Relaxed structures: In0.625Al0.375As/InP on In0.5Ga0.5As(001)

Each layer is strained to the substrate's lattice, and an alloy is one quasirandom cell.

A superlattice of the two layers (Al7As24In41P24), relaxed in r2SCAN:
96
Lattice="8.3 0 0 0 8.3 0 0 0 35.6451" pbc="T T T"
In 0.011 0 0.748
In 4.139 0 0.748
Al 4.14 4.15 0.699
In 0.011 4.15 0.753
As 2.199 4.15 2.196
As 6.102 4.15 2.155
As 2.075 0 2.33
As 6.225 0 2.291
In 2.117 2.118 3.839
In 6.185 2.119 3.784
In 2.117 6.183 3.839
In 6.185 6.181 3.784
As 8.275 2.187 5.331
As 8.275 6.113 5.331
As 4.18 2.076 5.452
As 4.18 6.224 5.452
Al 4.191 0 6.787
In 8.246 0 6.779
Al 4.187 4.15 6.78
Al 8.255 4.15 6.774
As 2.072 4.15 8.025
As 2.178 0 8.143
As 6.219 4.15 8.212
As 6.106 0 8.329
In 2.115 2.115 9.645
Al 6.189 2.11 9.641
In 2.115 6.185 9.645
Al 6.189 6.19 9.641
As 8.2 2.078 11.026
As 8.2 6.222 11.026
As 4.258 2.193 11.155
As 4.258 6.107 11.155
In 4.189 0 12.596
In 8.259 0 12.593
In 8.261 4.15 12.603
Al 4.19 4.15 12.632
As 2.168 4.15 14.026
As 2.073 0 14.111
As 6.13 4.15 14.118
As 6.226 0 14.202
In 2.094 2.099 15.655
In 6.21 2.099 15.723
In 2.094 6.201 15.655
In 6.21 6.201 15.723
As 0.021 2.097 17.238
As 0.021 6.203 17.238
As 4.132 2.079 17.275
As 4.132 6.221 17.275
In 0.009 0 18.79
In 4.141 0 18.836
In 0.011 4.15 18.835
In 4.141 4.15 18.843
P 2.063 0 20.295
P 6.237 0 20.276
P 2.074 4.15 20.314
P 6.229 4.15 20.293
In 2.072 2.07 21.771
In 6.229 2.07 21.757
In 2.072 6.23 21.771
In 6.229 6.23 21.757
P 4.155 2.073 23.228
P 8.297 2.074 23.234
P 4.154 6.227 23.228
P 8.297 6.226 23.234
In 4.153 0 24.699
In 8.299 0 24.7
In 4.152 4.15 24.697
In 8.299 4.15 24.7
P 2.075 0 26.163
P 6.226 0 26.166
P 2.075 4.15 26.166
P 6.227 4.15 26.169
In 2.072 2.072 27.633
In 6.229 2.072 27.634
In 2.072 6.228 27.633
In 6.229 6.228 27.634
P 0 2.064 29.108
P 4.151 2.071 29.093
P 0 6.236 29.108
P 4.151 6.229 29.093
In 4.152 0 30.564
In 8.299 0 30.601
In 4.152 4.15 30.55
In 8.299 4.15 30.558
P 2.078 4.15 32.011
P 6.222 4.15 32.019
P 2.095 0 32.052
P 6.206 0 32.06
In 2.095 2.093 33.497
In 6.205 2.093 33.508
In 2.095 6.207 33.497
In 6.205 6.207 33.508
P 0.006 2.076 34.935
P 0.006 6.225 34.935
P 4.144 2.17 35.015
P 4.144 6.13 35.015
